Relaxed point defects in ZnSnSbAs (Cc)

Each is one defect in a periodic cell, named by the atoms that it adds and removes. Nearby atoms may have rearranged, and its site needn't be the most stable one. Unless it was free, the lattice is the bulk crystal's, which may come from another functional.

V in place of one Sn atom (As12Sb12Sn11VZn12, charge +1), relaxed in HSE06:
48
Lattice="-4.2725 -8.5743 6.0635 4.2725 -8.5743 -6.0635 8.5898 -4.2871 6.062" pbc="T T T"
Sb 4.269 -9.554 -4.523
Sn 6.628 -9.581 -3.017
V 2.405 -5.217 -3.009
Sb 2.195 -7.433 -1.696
Sb 6.437 -11.885 -1.48
As 2.32 -11.728 -1.501
Zn -0.014 -15.955 0.039
Sn 0.176 -11.865 0.026
Sn 8.798 -11.877 0.031
Zn 4.281 -11.673 0.012
Sn 4.496 -7.55 -0.034
Sn 0.207 -3.3 -0.02
As 8.747 -14.026 1.53
Sb 4.246 -13.848 1.506
As 4.505 -9.698 1.467
Sb 0.06 -9.507 1.493
As 0.218 -5.442 1.492
Sb 4.304 -5.245 1.498
As 0.036 -13.991 1.638
Sb 8.829 -9.595 1.698
Zn 6.412 -18.35 3.025
Zn 10.689 -14.08 3.036
Sn 6.599 -13.868 3.041
Zn -2.082 -9.766 2.997
Zn 6.446 -9.705 3.013
Sn 2.395 -9.56 3.036
Zn 2.167 -5.462 3.031
Sn -1.928 -5.295 3.015
Sn 6.65 -5.265 3.038
Zn 2.127 -14.065 3.072
As -1.957 -11.824 4.431
Sb 2.165 -11.878 4.548
As 6.651 -11.694 4.497
As 2.351 -7.412 4.531
As 6.64 -20.274 4.554
Sb 6.419 -16.202 4.571
As 2.387 -16.021 4.561
Sb -2.15 -7.613 4.569
Sb 6.44 -7.581 4.554
Zn -0.008 -11.675 6.036
Zn 8.622 -11.66 6
Zn 4.309 -15.964 6.129
Sn 4.528 -11.868 6.051
Sn 0.215 -7.595 6.055
Zn 4.283 -7.394 6.071
As 4.521 -14 7.588
As 0.189 -9.742 7.551
Sb 4.301 -9.553 7.581

V in place of one Sn atom (As12Sb12Sn11VZn12, charge -3, atomic moments summing to 3 μB), relaxed in HSE06:
48
Lattice="-4.2725 -8.5743 6.0635 4.2725 -8.5743 -6.0635 8.5898 -4.2871 6.062" pbc="T T T"
Sb 4.275 -9.497 -4.544
V 2.552 -5.176 -3.113
Zn 2.131 -9.642 -2.985
Sn 6.594 -9.539 -2.988
Sb 2.099 -7.41 -1.655
As 2.381 -11.669 -1.59
Sb 6.449 -11.894 -1.497
Zn 0.1 -15.966 -0.078
Sn 0.266 -11.912 -0.037
Zn 4.275 -11.669 0.014
Sn 4.359 -7.604 -0.046
Zn 0.062 -7.431 -0.041
Sn 0.235 -3.263 0.014
Sn 8.772 -11.79 0.057
As 0.244 -14.047 1.4
As 8.777 -13.998 1.51
As 4.47 -9.729 1.512
Sb 0.01 -9.583 1.485
As 0.217 -5.453 1.473
Sb 4.306 -5.258 1.5
Sb 4.282 -13.816 1.554
Sb 8.726 -9.546 1.685
Zn 2.074 -14.067 3.025
Sn 6.639 -13.85 3.041
Zn 6.46 -9.761 2.975
Zn 2.154 -5.456 3.022
Sn -1.897 -5.269 3.009
Sn 6.622 -5.28 3.049
Zn 6.437 -18.309 3.078
Zn -2.096 -9.897 3.05
Sn 2.334 -9.59 3.057
Sb -2.052 -7.653 4.454
As 2.349 -7.402 4.539
As 6.642 -20.282 4.559
Sb 6.425 -16.156 4.601
As 2.315 -15.966 4.572
Sb 2.1 -11.927 4.592
As -1.965 -11.819 4.55
As 6.621 -11.698 4.551
Sb 6.456 -7.617 4.564
Zn 4.228 -16.055 6.148
Sn 4.472 -11.912 6.071
Zn -0.093 -11.634 6.106
Sn 0.215 -7.574 6.096
Zn 4.301 -7.376 6.069
As 4.501 -14.046 7.601
As 0.208 -9.721 7.617
Sb 4.31 -9.56 7.58
